Relaxed structures: amorphous SiO2/HfO2 with an oxide layer of 75% Y and 25% Yb

Each slab has the added oxide between SiO2 below and HfO2 above. Learned potentials melted, quenched and relaxed it. DFT then relaxed only its middle, for up to 12 steps.

A slab (Hf24O108Si24Y6Yb2), relaxed in r2SCAN:
164
Lattice="10.5 0 0 0 10.5 0 0 0 30" pbc="T T F"
O 4.485 0.013 5.173
O 4.401 7.62 5.236
O 4.502 2.638 5.72
O 2.312 8.982 5.814
Si 3.951 9.093 5.772
O 3.802 5.15 5.915
Si 5.057 1.201 6.17
O 6.688 1.162 6.335
O 2.048 3.235 6.548
Si 4.222 6.594 6.517
Si 3.596 3.694 6.564
O 0.42 6.954 6.95
Si 1.615 8.083 7.023
O 8.996 0.065 7.222
O 10.227 4.294 7.173
O 4.698 9.013 7.236
O 5.656 6.439 7.259
O 8.428 6.353 7.449
O 2.917 7.122 7.432
Si 0.862 3.185 7.648
Si 7.608 0.792 7.652
O 4.47 0.941 7.688
Si 9.959 5.845 7.689
O 0.477 1.61 7.831
O 0.916 9.347 7.824
Si 10.395 0.1 8.085
O 4.059 3.789 8.111
Si 6.963 6.134 8.151
O 6.933 4.547 8.442
Si 5.059 10.08 8.384
O 8.03 2.126 8.523
O 6.671 10.283 8.55
O 1.39 3.783 9.075
O 10.14 5.7 9.305
Si 7.275 3.273 9.382
O 6.918 7.133 9.417
O 9.943 10.482 9.648
Si 4.317 3.432 9.672
O 5.793 2.804 9.916
O 4.462 9.956 9.865
O 0.061 8.05 9.979
O 3.159 2.382 10.28
O 2.056 6.398 10.255
Si 0.424 6.551 10.427
Si 1.652 3.024 10.458
O 8.323 3.538 10.588
O 4.182 4.82 10.571
Si 9.792 9.258 10.694
Si 7.089 7.676 10.933
O 0.337 2.264 10.964
O 8.211 8.894 10.996
Si 2.897 5.497 11.314
O 5.636 8.232 11.395
Si 4.435 9.306 11.359
Si 9.335 2.688 11.579
O 1.907 4.17 11.581
O 2.943 8.9 11.663
O 7.484 6.519 11.94
O 0.113 6.35 11.999
O 8.671 1.347 12.073
O 10.485 9.44 12.156
O 4.857 10.271 12.711
O 9.624 3.785 12.755
O 2.835 6.115 12.792
Yb 1.587 8.059 12.965
Y 8.216 5.345 13.437
Y 8.909 10.301 13.465
Y 0.988 4.696 13.579
Y 3.109 0.987 13.917
O 2.045 2.879 14.133
O 7.079 9.297 14.065
Si 5.473 9.422 14.079
O 6.673 4.194 14.286
O 4.466 8.2 14.342
O 1.96 9.657 14.377
O 0.589 6.663 14.606
O 8.297 1.228 15.054
O 4.399 2.852 15.147
O 5.214 0.093 15.247
O 0.3 1.014 15.328
O 9.743 8.797 15.292
Si 5.665 3.846 15.445
O 10.265 3.5 15.503
O 8.589 6.378 15.545
Si 9.578 2.027 15.699
Si 10.02 7.227 15.671
O 2.843 1.074 16.104
Hf 2.019 3.086 16.167
Hf 1.278 9.99 16.248
O 5.256 5.212 16.279
Y 4.159 7.373 16.322
O 6.219 8.049 16.307
Y 7.718 9.737 16.5
O 2.028 5.02 16.621
Hf 4.871 1.393 16.7
O 6.272 2.918 16.725
Hf 7.163 6.505 17.11
O 2.603 8.729 17.053
O 0.04 7.077 17.238
O 9.143 1.843 17.289
O 10.025 9.809 17.547
O 3.719 3.159 17.73
O 1.15 2.51 17.869
O 6.637 0.531 18.074
O 8.013 7.977 18.061
O 7.256 4.777 18.217
O 5.437 6.512 18.321
O 1.688 0.165 18.354
O 4.199 0.783 18.428
Hf 1.226 5.658 18.39
Yb 7.653 2.715 18.495
Hf 5.168 4.459 18.469
Hf 10.323 1.009 18.747
O 2.559 6.936 18.839
O 4.645 8.856 18.933
Hf 9.723 8.287 19.01
Hf 2.695 1.905 19.12
Hf 2.617 9.009 19.188
O 10.217 6.32 19.643
O 9.316 2.574 19.785
O 5.943 2.96 19.771
Hf 5.533 10.459 19.793
O 1.401 4.207 19.904
O 9.228 10.268 19.908
O 4.177 5.211 20.036
Hf 4.951 7.228 20.173
O 0.873 8.794 20.178
O 1.123 1.417 20.455
O 3.486 0.132 20.616
O 3.572 2.701 20.741
O 6.294 8.832 20.73
O 8.92 8.011 20.932
O 3.414 8.012 21.17
Hf 10.462 2.884 21.371
Hf 2.699 4.581 21.43
Hf 10.14 6.445 21.717
Hf 10.003 9.788 21.749
Hf 5.337 2.886 21.788
O 6.028 6.556 21.766
O 6.186 0.795 21.86
O 1.642 6.165 22.004
Hf 2.545 1.074 22.239
O 9.735 4.499 22.286
Hf 7.407 8.117 22.321
O 9.694 1.331 22.382
O 1.793 3.002 22.412
O 4.427 4.626 22.514
O 1.26 10.129 22.543
O 7.215 3.206 22.577
O 0.173 8.04 22.791
Hf 2.264 8.198 22.794
O 8.35 9.797 22.938
O 8.471 6.539 23.027
O 4.261 1.817 23.063
Hf 7.983 1.455 23.497
Hf 5.069 6.339 23.537
O 3.381 9.931 23.495
Hf 5.301 10.382 23.477
O 5.867 8.41 23.647
Hf 8.107 4.582 23.712
O 3.314 7.071 24.039
O 6.453 5.341 24.511
O 8.706 2.926 24.616
O 6.541 0.763 24.667

A slab (Hf24O108Si24Y6Yb2), relaxed in r2SCAN:
164
Lattice="10.5 0 0 0 10.5 0 0 0 29" pbc="T T F"
O 0.985 2.749 5.098
O 1.237 5.369 5.224
O 4.037 5.784 5.295
O 2.299 7.861 5.449
O 2.121 0.061 5.472
O 10.129 0.573 5.472
O 9.185 4.072 5.68
Si 1.067 1.28 5.807
Si 0.334 4.105 5.795
O 6.572 4.59 5.783
Si 2.515 6.272 5.772
O 6.233 7.219 5.843
O 8.583 8.67 5.777
O 7.373 2.01 5.86
Si 5.492 5.781 6.109
Si 7.741 3.559 6.311
Si 1.964 9.177 6.347
O 6.373 9.893 6.316
Si 9.562 9.841 6.385
Si 7.108 8.425 6.476
Si 7.122 0.737 6.875
O 0.416 9.106 6.897
O 8.574 0.166 7.402
O 1.441 1.63 7.376
O 0.587 4.054 7.396
O 2.531 6.176 7.39
O 5.068 5.57 7.67
O 2.905 9.26 7.673
O 3.155 3.699 7.94
O 7.752 3.458 7.967
O 7.347 8.009 8.035
O 6.284 1.317 8.131
Si 1.657 3.068 8.112
Si 3.575 5.255 8.224
Si 6.89 2.639 9.08
O 9.071 6.391 9.212
Si 3.396 9.441 9.228
Si 7.672 7.243 9.402
O 4.856 8.763 9.372
O 3.74 0.519 9.628
O 5.74 3.638 9.616
O 1.327 2.807 9.683
O 3.869 5.501 9.786
O 6.542 6.196 9.808
Yb 5.844 10.463 10.003
Si 5.402 5.134 10.221
O 7.41 1.731 10.295
O 2.368 8.919 10.369
O 9.356 3.985 10.542
Si 9.729 5.599 10.476
O 0.838 5.242 10.575
O 7.908 8.389 10.586
Si 0.478 3.626 10.826
O 10.463 8.872 11.123
Y 3.231 1.536 11.632
O 9.296 6.5 11.747
Si 9.16 8.124 11.684
Si 1.489 9.076 11.743
O 5.284 0.777 11.831
O 5.439 5.037 11.789
O 0.656 2.834 12.181
O 3.287 3.637 12.216
O 1.644 0.13 12.308
Y 7.046 1.743 12.588
O 1.781 8.027 12.913
O 7.282 3.845 13.239
Si 6.11 4.987 13.224
O 8.896 8.618 13.165
O 8.858 0.713 13.337
O 6.496 6.429 13.713
Si 3.412 3.782 13.809
Y 0.511 1.552 13.854
Si 8.992 9.83 14.23
O 3.166 2.195 14.266
O 4.975 4.293 14.272
O 6.156 1.736 14.625
O 2.634 4.855 14.777
Y 1.875 7.044 14.822
O 10.414 10.173 15.015
O 9.601 2.782 15.165
O 7.787 9.426 15.216
Yb 7.48 3.28 15.361
O 10.316 7.019 15.507
Y 6.5 6.973 15.736
O 4.15 7.052 15.743
O 4.163 10.304 15.696
Hf 4.614 1.669 15.885
O 8.155 5.381 15.87
O 1.978 8.733 16.307
Si 9.632 5.89 16.38
O 0.199 4.63 16.501
Si 10.095 3.122 16.681
O 8.03 1.514 16.838
O 3.261 2.953 16.786
Hf 3.843 4.939 16.785
O 5.891 3.308 16.862
O 5.993 8.68 16.92
Hf 3.983 8.773 16.863
Hf 0.728 10.061 17.011
O 0.622 1.95 17.098
Hf 7.471 10.097 17.072
O 9.354 9.51 17.479
O 5.537 5.821 17.603
O 2.475 6.107 17.561
O 2.426 0.509 17.821
O 5.758 0.857 17.755
O 9.019 3.463 17.919
O 9.326 6.348 17.967
Hf 7.115 2.554 18.322
Hf 2.117 2.497 18.575
O 0.892 9.127 18.917
O 4.089 9.18 18.95
O 3.435 4.078 18.956
O 7.3 9.391 19.063
O 0.787 4.071 19.215
Hf 9.421 4.962 19.448
Y 9.296 8.345 19.351
O 7.313 4.261 19.462
Hf 2.254 5.617 19.465
Hf 5.968 5.768 19.523
Hf 2.394 10.175 19.65
Hf 5.669 10.439 19.561
O 1.114 1.345 19.915
O 3.966 1.158 20.013
O 7.155 1.432 19.951
O 0.378 6.506 20.034
O 4.076 6.471 20.043
O 7.644 6.736 20.01
O 2.295 0.027 21.634
O 5.804 0.03 21.632
O 9.305 0.03 21.628
O 2.293 5.279 21.636
O 5.802 5.284 21.632
O 9.3 5.283 21.639
O 2.298 2.551 21.834
O 5.8 2.555 21.825
O 9.299 2.558 21.826
O 2.308 7.804 21.831
O 5.807 7.807 21.823
O 9.31 7.805 21.831
Hf 0.546 1.437 22.117
Hf 4.05 1.439 22.12
Hf 7.552 1.439 22.113
Hf 0.557 6.688 22.125
Hf 4.057 6.69 22.118
Hf 7.556 6.69 22.119
Hf 2.299 4.022 23.22
Hf 5.802 4.024 23.214
Hf 9.299 4.023 23.219
Hf 2.308 9.273 23.22
Hf 5.809 9.272 23.215
Hf 9.31 9.275 23.215
O 0.551 0.062 23.589
O 4.053 0.064 23.588
O 7.561 0.064 23.583
O 0.545 2.871 23.646
O 4.053 2.875 23.645
O 7.548 2.873 23.642
O 0.551 5.312 23.596
O 4.049 5.314 23.586
O 7.548 5.316 23.591
O 4.063 8.123 23.646
O 7.556 8.123 23.644
O 0.561 8.12 23.652

A slab (Hf24O108Si24Y6Yb2), relaxed in r2SCAN:
164
Lattice="10.5 0 0 0 10.5 0 0 0 28" pbc="T T F"
O 5.09 1.649 5.044
O 3.092 10.142 5.026
O 2.459 2.173 5.059
O 7.808 2.2 5.309
O 2.63 7.328 5.333
Si 3.602 1.123 5.529
O 10.441 2.784 5.624
O 6.095 4.151 5.57
O 2.141 4.635 5.717
O 9.418 0.23 5.787
Si 6.279 2.517 5.761
O 0.182 6.115 5.779
Si 3.26 8.761 5.876
Si 1.507 3.139 5.956
Si 9.194 1.832 6.085
Si 1.749 6.162 6.109
O 4.846 8.746 6.1
O 8.343 5.433 6.216
O 9.32 8.074 6.343
O 6.265 6.781 6.516
Si 6.777 5.261 6.561
O 7.219 9.412 6.639
Si 9.443 6.507 6.715
Si 8.832 9.543 6.74
Si 6.088 8.315 7.006
O 3.617 1.126 7.16
O 6.202 2.205 7.359
O 2.619 8.9 7.354
O 1.699 2.822 7.551
O 8.988 1.961 7.71
O 1.749 6.509 7.717
O 6.53 4.688 8.06
Si 3.077 2.262 8.187
O 9.324 9.931 8.238
O 4.138 3.494 8.287
O 9.465 6.393 8.347
Si 5.746 3.326 8.438
Si 2.61 7.685 8.429
O 5.972 8.357 8.639
O 3.969 6.852 8.742
Si 9.2 0.896 8.902
Si 0.018 6.808 9.615
O 1.36 7.838 9.554
O 2.905 1.692 9.695
Si 5.08 7.559 9.711
O 7.89 0.835 9.804
O 10.46 1.307 9.816
O 6.199 2.859 9.912
O 0.47 5.393 10.332
O 5.445 0.377 10.401
O 5.828 6.406 10.506
Si 6.634 1.452 10.573
O 9.499 7.495 10.709
O 4.369 8.592 10.759
Si 3.013 1.793 11.314
Si 10.451 1.681 11.399
O 9.869 3.229 11.581
Si 4.789 9.96 11.565
Si 0.141 4.695 11.768
O 1.49 1.724 11.93
O 3.462 0.325 12.015
O 3.842 2.957 11.978
O 7.032 1.528 12.125
Si 6.082 6.228 12.102
Si 8.974 7.08 12.186
O 9.587 0.709 12.274
O 6.39 4.701 12.42
O 9.329 5.503 12.426
O 7.361 7.248 12.364
O 1.302 4.624 12.831
O 5.697 9.696 12.863
O 4.828 6.526 13.046
Y 7.764 3.263 13.139
Y 8.035 9.961 13.086
O 9.494 8.182 13.243
Yb 4.354 4.09 13.72
O 1.904 8.719 13.836
Y 2.134 0.7 14.221
O 5.975 2.907 14.334
Y 3.786 7.885 14.387
O 8.501 1.985 14.748
O 0.588 2.366 14.725
O 10.433 10.35 14.675
Hf 0.326 8.211 14.889
O 3.277 2.606 14.995
Yb 1.018 4.573 14.976
Y 5.726 0.897 15.055
Si 9.932 1.331 15.135
O 2.931 5.899 15.057
O 10.333 6.308 15.066
O 3.829 10.033 15.096
O 7.511 9.959 15.111
O 1.716 8.226 16.642
O 9.64 8.31 16.607
O 9.807 4.216 16.663
O 4.279 7.876 16.712
O 1.918 0.873 16.787
O 9.671 1.096 16.755
O 4.442 4.465 16.83
Y 8.569 6.224 16.816
O 4.464 1.04 16.932
O 7.207 4.39 16.858
O 7.098 8.013 16.903
O 7.067 1.139 16.953
O 1.907 4.407 16.951
Hf 3.28 2.743 17.103
Hf 3.243 6.1 17.134
Hf 3.274 9.747 17.138
Hf 8.225 9.716 17.059
Hf 8.398 2.794 17.252
Hf 0.526 8.086 18.34
Hf 0.594 0.981 18.389
Hf 0.501 4.456 18.392
Hf 5.861 4.517 18.386
O 10.027 6.28 18.388
Hf 5.809 7.893 18.404
Hf 5.775 1.021 18.501
O 9.902 9.811 18.537
O 4.696 2.779 18.641
O 4.68 6.211 18.598
O 4.703 9.677 18.552
O 9.895 2.709 18.676
O 1.958 2.67 18.784
O 7.184 6.224 18.848
O 1.984 6.318 18.756
O 1.963 9.728 18.819
O 7.189 9.782 18.828
O 7.215 2.769 18.902
O 0.809 1.001 20.489
O 6.059 0.996 20.5
O 0.805 4.496 20.489
O 6.055 4.491 20.503
O 0.807 7.998 20.491
O 6.056 7.987 20.502
O 3.339 0.995 20.684
O 8.587 0.994 20.694
O 3.334 4.5 20.687
O 8.582 4.491 20.702
O 3.336 7.998 20.686
O 8.585 7.993 20.697
Hf 2.221 2.747 20.968
Hf 7.47 2.741 20.989
Hf 2.22 6.248 20.97
Hf 7.47 6.242 20.989
Hf 2.221 9.748 20.971
Hf 7.473 9.743 20.984
Hf 4.805 0.994 22.081
Hf 10.062 0.994 22.079
Hf 4.803 4.495 22.083
Hf 10.062 4.492 22.081
Hf 4.803 7.994 22.083
Hf 10.06 7.994 22.08
O 0.857 2.747 22.446
O 0.856 6.245 22.447
O 0.856 9.749 22.445
O 3.658 2.746 22.497
O 6.1 2.741 22.461
O 8.915 2.741 22.514
O 3.658 6.248 22.502
O 6.101 6.239 22.461
O 8.916 6.245 22.511
O 3.657 9.746 22.505
O 6.1 9.743 22.452
O 8.914 9.745 22.511

A slab (Hf24O108Si24Y6Yb2), relaxed in r2SCAN:
164
Lattice="10.5 0 0 0 10.5 0 0 0 29" pbc="T T F"
O 4.387 8.602 5.098
O 2.157 7.042 5.238
O 7.006 9.18 5.263
O 1.742 9.541 5.316
O 4.971 0.527 5.508
O 9.665 8.575 5.525
Si 2.89 8.423 5.673
Si 5.517 9.542 5.814
O 10.315 5.756 5.917
O 10.125 0.453 6.045
O 5.868 2.868 5.952
O 2.182 4.626 5.977
O 7.888 6.806 6.021
O 8.047 4.34 6.122
Si 8.16 8.385 6.096
Si 0.329 9.527 6.135
Si 1.388 6 6.215
O 3.144 2.26 6.26
Si 4.702 1.822 6.419
O 0.4 2.81 6.436
Si 8.85 5.644 6.586
Si 1.938 3.24 6.74
Si 7.188 3.207 6.844
Si 9.874 1.693 7.017
O 8.286 2.009 6.999
O 3.113 8.473 7.29
O 5.635 9.435 7.428
O 1.496 6.551 7.746
O 8.072 8.752 7.691
O 0.643 9.047 7.673
O 4.987 1.571 8.011
O 8.966 5.626 8.209
Si 1.843 8.073 8.214
O 1.97 3.516 8.325
O 6.578 3.609 8.314
O 10.328 1.296 8.502
Si 6.776 9.222 8.555
Si 5.476 2.66 9.103
O 7.412 10.485 9.33
O 6.162 8.134 9.61
Si 8.955 5.714 9.837
O 2.147 8.303 9.794
O 4.094 3.034 9.884
Si 2.469 3.488 9.875
Si 0.209 1.327 10.072
O 10.476 5.665 10.224
O 6.381 2.057 10.296
O 8.341 7.129 10.406
Si 7.682 1.062 10.484
O 1.356 2.422 10.499
O 0.795 10.412 10.597
O 9.194 1.603 10.657
O 8.132 4.538 10.659
O 2.549 4.815 10.736
Si 6.839 7.456 10.951
Si 2.151 9.591 11.057
Yb 1.461 6.469 11.215
O 3.405 0.041 11.318
O 6.318 6.057 11.623
O 7.235 0.532 11.909
Si 7.195 4.703 12.012
O 6.652 8.533 12.114
O 1.788 8.486 12.196
Y 4.972 1.618 12.376
O 6.27 3.519 12.532
Si 6.996 9.84 12.989
O 0.362 6.156 13.132
O 8.322 5.009 13.3
O 0.159 3.52 13.537
O 3.446 2.706 13.559
Si 9.941 4.95 13.693
O 5.813 0.098 13.828
O 8.239 9.593 13.91
Hf 1.599 2.264 14.13
Y 1.728 7.751 14.245
O 3.793 7.584 14.306
O 1.061 0.45 14.392
O 5.488 5.824 15.075
Y 3.937 4.152 15.368
O 9.74 5.122 15.399
O 1.869 5.631 15.545
Si 4.812 7.27 15.474
Y 7.288 4.994 15.806
Y 7.435 10.214 15.789
O 2.154 2.817 15.911
O 5.94 8.348 15.937
O 9.195 1.122 15.965
O 5.812 3.316 16.034
O 1.723 8.878 15.97
Hf 0.216 10.296 16.118
O 9.277 8.87 16.185
Si 0.56 5.361 16.422
O 4.151 6.932 16.991
O 0.222 6.595 17.442
O 0.739 1.256 17.621
O 0.537 4.145 17.57
O 7.517 6.617 17.592
O 7.181 1.33 17.662
Y 9.203 2.43 17.727
O 3.851 4.093 17.73
O 4 1.556 17.811
O 7.551 4.01 17.785
Yb 2.305 8.099 17.872
O 7.41 9.229 17.919
O 4.11 9.291 17.95
Hf 2.293 2.604 18.03
Hf 5.719 2.667 18.033
O 0.379 9.226 18.043
Hf 5.719 8.035 18.058
Hf 9.144 8.035 18.053
O 2.246 6.362 19.21
Hf 7.524 5.316 19.311
O 5.592 6.421 19.31
Hf 3.988 0.132 19.407
Hf 7.42 0.116 19.414
O 9.228 1.113 19.418
Hf 0.398 5.308 19.398
Hf 3.915 5.26 19.362
Hf 0.54 0.102 19.45
O 9.24 6.475 19.509
O 2.241 1.257 19.605
O 5.709 1.235 19.664
O 5.721 3.927 19.726
O 2.153 3.882 19.754
O 9.293 3.971 19.773
O 9.122 9.126 19.836
O 2.239 9.225 19.829
O 5.768 9.158 19.845
O 0.465 5.065 21.461
O 3.965 5.066 21.462
O 7.467 5.062 21.461
O 0.473 10.316 21.457
O 3.972 10.311 21.457
O 7.467 10.314 21.46
O 3.968 2.538 21.648
O 7.47 7.784 21.649
O 0.466 2.54 21.655
O 7.464 2.537 21.652
O 0.463 7.788 21.655
O 3.966 7.786 21.658
Hf 2.217 3.655 21.941
Hf 5.715 3.657 21.943
Hf 9.214 3.655 21.943
Hf 2.216 8.902 21.94
Hf 5.719 8.903 21.942
Hf 9.216 8.905 21.94
Hf 0.468 1.067 23.041
Hf 3.969 1.067 23.039
Hf 7.465 1.069 23.043
Hf 0.461 6.317 23.046
Hf 3.963 6.316 23.048
Hf 7.466 6.318 23.045
O 2.214 5.021 23.417
O 5.713 5.024 23.418
O 9.214 5.025 23.416
O 2.221 10.271 23.412
O 5.72 10.274 23.414
O 9.22 10.277 23.409
O 2.22 2.213 23.464
O 5.714 2.218 23.471
O 9.214 2.217 23.47
O 2.21 7.463 23.47
O 5.719 7.466 23.469
O 9.212 7.469 23.476

A slab (Hf24O108Si24Y6Yb2), relaxed in r2SCAN:
164
Lattice="10.5 0 0 0 10.5 0 0 0 29" pbc="T T F"
O 1.002 2.716 5.392
O 2.278 7.878 5.414
O 2.104 0.169 5.455
O 9.487 4.816 5.509
O 1.642 5.239 5.521
O 3.65 2.209 5.657
O 10.461 9.365 5.716
Si 0.465 4.179 5.934
Si 2.14 1.703 6.007
Si 1.547 9.244 5.996
O 4.192 6.049 6.099
Si 2.596 6.413 6.119
O 9.032 7.354 6.1
O 7.857 9.764 6.063
O 6.905 5.936 6.157
O 5.622 3.816 6.256
O 6.033 1.217 6.429
Si 8.516 5.862 6.37
Si 9.152 8.893 6.528
Si 4.952 2.414 6.605
Si 5.515 5.344 6.772
Si 6.982 0.121 7.131
O 0.287 3.91 7.524
O 2.01 1.713 7.643
O 1.738 9.137 7.599
O 2.138 6.531 7.674
O 8.753 5.523 7.934
O 6.092 9.52 7.961
O 8.085 0.843 8.114
O 4.447 2.524 8.155
O 9.304 9.105 8.163
O 5.449 5.414 8.408
O 3.814 0.083 8.523
Si 2.284 7.912 8.496
Si 9.769 4.477 8.624
Si 3.244 1.565 8.685
O 3.886 8.082 8.745
Si 4.805 9.402 8.932
Si 8.976 10.376 9.097
O 9.035 3.24 9.382
O 10.239 0.828 9.506
O 10.479 5.343 9.787
O 1.457 7.942 9.859
Si 5.464 5.149 10.002
O 2.995 1.884 10.243
Si 9.877 2.196 10.286
O 3.853 5.037 10.368
O 5.2 9.549 10.464
O 8.322 9.998 10.539
O 0.72 2.991 10.688
O 6.326 3.96 10.664
O 5.968 6.491 10.863
Si 2.006 2.324 11.424
Si 0.149 5.359 11.382
Si 1.472 7.794 11.452
O 8.926 1.833 11.586
O 1.7 5.033 11.8
Si 3.237 5.566 11.759
O 0.124 6.952 11.822
O 2.929 7.171 11.899
Si 8.414 0.257 12.008
O 1.253 1.123 12.172
O 1.443 9.177 12.192
Yb 7.48 3.565 12.334
O 9.532 4.646 12.302
Si 5.956 6.392 12.488
Y 5.268 9.803 12.468
O 6.971 0.588 12.636
O 2.803 3.083 12.612
O 4.566 5.418 12.797
O 9.378 10.009 13.022
Si 1.854 10.441 13.06
O 7.155 5.585 13.207
O 5.782 7.82 13.219
O 3.44 0.131 13.319
O 6.233 3.162 14.062
Si 2.239 3.452 14.147
Y 9.521 5.863 14.342
O 0.766 7.434 14.414
O 0.751 3.051 14.461
O 2.648 4.983 14.501
Hf 10.093 8.977 14.622
O 1.256 10.325 14.557
O 8.484 7.766 14.693
Hf 4.755 4.283 14.865
O 3.397 2.692 15.041
O 4.743 6.14 15.496
Y 2.794 7.192 15.486
Y 6.333 7.562 15.513
O 8.837 4.093 15.605
Y 3.257 0.481 15.658
O 4.213 8.909 15.709
O 8.843 0.971 15.833
Y 6.961 2.214 15.961
Yb 10.41 2.447 16.261
O 5.255 0.832 16.397
O 5.567 3.789 16.622
O 10.057 6.455 16.618
O 10.273 9.122 16.649
O 1.631 1.286 17.043
O 7.01 8.912 17.101
O 7.093 6.174 17.255
Hf 8.856 5.089 17.434
Hf 8.725 10.136 17.381
O 2.012 7.611 17.505
O 0.304 4.069 17.686
Hf 5.347 9.903 17.878
O 7.122 0.791 18.055
O 7.904 3.396 18.07
Hf 10.47 7.58 18.24
O 4.715 7.947 18.3
O 9.732 1.05 18.535
Hf 5.625 4.361 18.543
O 3.647 4.495 18.5
O 3.344 10.174 18.553
Hf 1.479 0.709 18.889
Hf 7.221 7.576 18.948
O 8.928 8.79 18.859
Hf 1.778 4.379 19.025
O 8.998 6.338 19.032
Hf 2.954 8.184 19.113
Hf 7.98 1.889 19.34
O 1.189 6.234 19.514
O 1.054 9.293 19.455
O 1.253 2.536 19.637
O 6.038 2.675 19.584
O 6.109 5.983 19.621
O 6.26 9.421 19.617
O 2.247 0.81 21.198
O 7.494 0.806 21.186
O 2.251 4.308 21.205
O 7.497 4.313 21.189
O 2.248 7.803 21.198
O 7.496 7.805 21.193
O 4.968 0.799 21.387
O 10.223 0.809 21.388
O 4.973 4.302 21.395
O 10.224 4.305 21.392
O 4.971 7.799 21.393
O 10.222 7.807 21.386
Hf 0.841 2.557 21.687
Hf 6.084 2.551 21.67
Hf 0.842 6.056 21.683
Hf 6.09 6.052 21.68
Hf 0.839 9.556 21.678
Hf 6.085 9.551 21.675
Hf 3.503 0.798 22.783
Hf 8.75 0.806 22.772
Hf 3.506 4.299 22.788
Hf 8.751 4.305 22.775
Hf 3.503 7.798 22.784
Hf 8.754 7.806 22.775
O 7.459 2.558 23.138
O 2.212 9.555 23.149
O 7.459 9.562 23.144
O 4.655 2.545 23.206
O 2.211 2.55 23.162
O 9.899 2.554 23.208
O 4.655 6.048 23.211
O 2.211 6.058 23.16
O 7.461 6.057 23.154
O 9.9 6.058 23.201
O 4.654 9.548 23.208
O 9.9 9.556 23.201

A slab (Hf24O108Si24Y6Yb2), relaxed in r2SCAN:
164
Lattice="10.5 0 0 0 10.5 0 0 0 29" pbc="T T F"
O 3.56 4.599 5.146
O 1.228 3.155 5.349
O 6.222 5.467 5.4
O 5.62 2.829 5.472
O 1.014 5.761 5.499
O 0.452 0.403 5.744
Si 5.069 4.354 5.793
Si 2.032 4.522 5.798
O 8.871 6.285 5.814
O 6.392 0.08 5.857
O 6.923 8.059 5.921
O 0.21 8.219 6.004
Si 7.275 6.494 6.155
Si 0.953 1.858 6.31
Si 10.4 6.647 6.3
Si 6.131 1.59 6.424
Si 7.186 9.444 6.736
Si 10.399 9.663 6.676
O 8.786 9.761 6.847
O 2.431 1.623 6.919
O 7.603 1.926 6.984
O 10.278 2.245 7.364
O 4.848 4.446 7.399
O 2.263 4.556 7.41
O 5.017 1.381 7.578
O 8.531 4.134 7.739
O 7.056 6.276 7.747
Si 8.781 2.547 7.871
O 0.083 6.417 7.91
Si 3.51 1.493 8.112
O 0.661 9.747 8.122
O 6.623 9.384 8.271
Si 3.548 4.322 8.369
Si 7.683 5.137 8.678
O 3.064 0.186 8.921
O 3.448 2.837 9.016
Si 10.436 5.681 9.318
Si 1.774 9.793 9.309
O 8.51 2.035 9.413
O 3.541 5.5 9.432
O 0.349 4.09 9.462
O 8.854 5.828 9.629
O 6.597 4.633 9.787
O 2.538 8.459 9.787
Si 6.497 9.377 9.88
O 6.455 0.481 10.245
O 1.07 6.419 10.249
O 5.138 8.586 10.306
O 7.722 8.684 10.648
O 0.982 10.352 10.636
Si 7.671 1.466 10.731
Si 2.537 5.796 10.665
Si 0.701 3.773 11.037
Si 3.679 8.36 10.974
O 2.217 4.33 11.305
Si 6.612 4.352 11.416
O 0.458 2.26 11.456
O 6.934 2.745 11.484
O 3.395 6.823 11.562
O 8.57 0.677 11.797
Si 1.3 0.925 11.846
O 10.231 4.785 11.793
O 2.772 1.387 12.145
Y 9.177 9.135 12.051
O 7.698 5.282 12.168
O 3.511 9.287 12.237
O 5.26 4.533 12.34
Y 4.444 2.421 12.826
Si 9.169 5.362 12.836
O 0.574 0.145 13.122
O 5.884 0.755 13.214
O 9.418 6.925 13.228
O 3.082 4.075 13.894
Y 4.872 9.345 13.884
O 9.329 4.31 14.036
O 8.231 9.283 14.03
Hf 7.408 0.603 14.441
Hf 4.347 5.435 14.411
O 4.036 7.363 14.611
Si 0.226 0.534 14.685
O 9.354 1.391 14.751
O 4.524 2.3 15.208
O 3.468 10.093 15.181
Y 9.287 7.7 15.326
O 7.295 2.51 15.371
O 5.86 4.58 15.387
O 1.24 1.514 15.473
O 0.191 9.614 15.509
Yb 2.383 3.334 15.741
O 6.202 10.278 15.742
Si 5.835 3.032 15.847
Hf 9.247 3.471 15.763
O 0.674 6.881 15.846
Y 2.246 8.425 15.76
O 3.556 5.154 16.297
O 8.419 5.251 16.336
O 0.554 4.236 16.416
Y 4.342 0.458 16.95
O 5.702 2.484 17.392
O 9.515 2.238 17.531
O 2.655 2.15 17.626
Hf 0.67 5.936 17.646
O 2.345 9.854 17.562
Yb 0.835 0.903 17.722
O 2.517 7.277 17.706
O 9.334 7.405 17.672
O 5.97 6.763 17.93
Hf 4.025 5.879 18.144
Hf 7.885 5.876 18.133
O 2.157 4.899 18.622
O 9.75 4.971 18.762
O 4.542 9.506 18.765
O 7.406 4.168 18.968
O 7.663 9.428 19.01
O 4.516 4.276 19.206
Hf 2.397 8.631 19.202
O 0.454 9.798 19.191
Hf 5.978 2.809 19.345
Hf 9.284 3.087 19.292
Hf 6.022 8.362 19.313
Hf 2.688 3.13 19.352
Hf 9.417 8.551 19.368
O 0.75 2.211 19.651
O 0.755 7.257 19.67
O 4.235 1.804 19.834
O 7.719 1.844 19.848
O 4.107 7.168 19.803
O 7.808 7.027 19.862
O 2.47 3.069 21.439
O 5.972 3.073 21.436
O 9.463 3.076 21.44
O 2.486 8.318 21.432
O 5.979 8.322 21.432
O 9.471 8.323 21.439
O 2.474 0.543 21.628
O 5.978 0.546 21.627
O 9.476 0.545 21.63
O 2.478 5.791 21.632
O 5.978 5.794 21.634
O 9.478 5.797 21.642
Hf 0.725 1.659 21.921
Hf 4.226 1.66 21.917
Hf 7.726 1.665 21.919
Hf 0.73 6.907 21.922
Hf 4.229 6.91 21.918
Hf 7.726 6.913 21.924
Hf 2.476 4.323 23.024
Hf 5.974 4.323 23.024
Hf 9.473 4.324 23.029
Hf 2.48 9.571 23.017
Hf 5.979 9.574 23.017
Hf 9.477 9.576 23.022
O 0.728 0.218 23.448
O 4.227 0.222 23.442
O 7.729 0.225 23.445
O 0.72 3.027 23.395
O 4.225 3.029 23.391
O 7.719 3.031 23.397
O 4.224 5.473 23.45
O 0.735 8.277 23.389
O 4.233 8.28 23.39
O 7.723 8.282 23.396
O 0.73 5.469 23.454
O 7.724 5.474 23.454
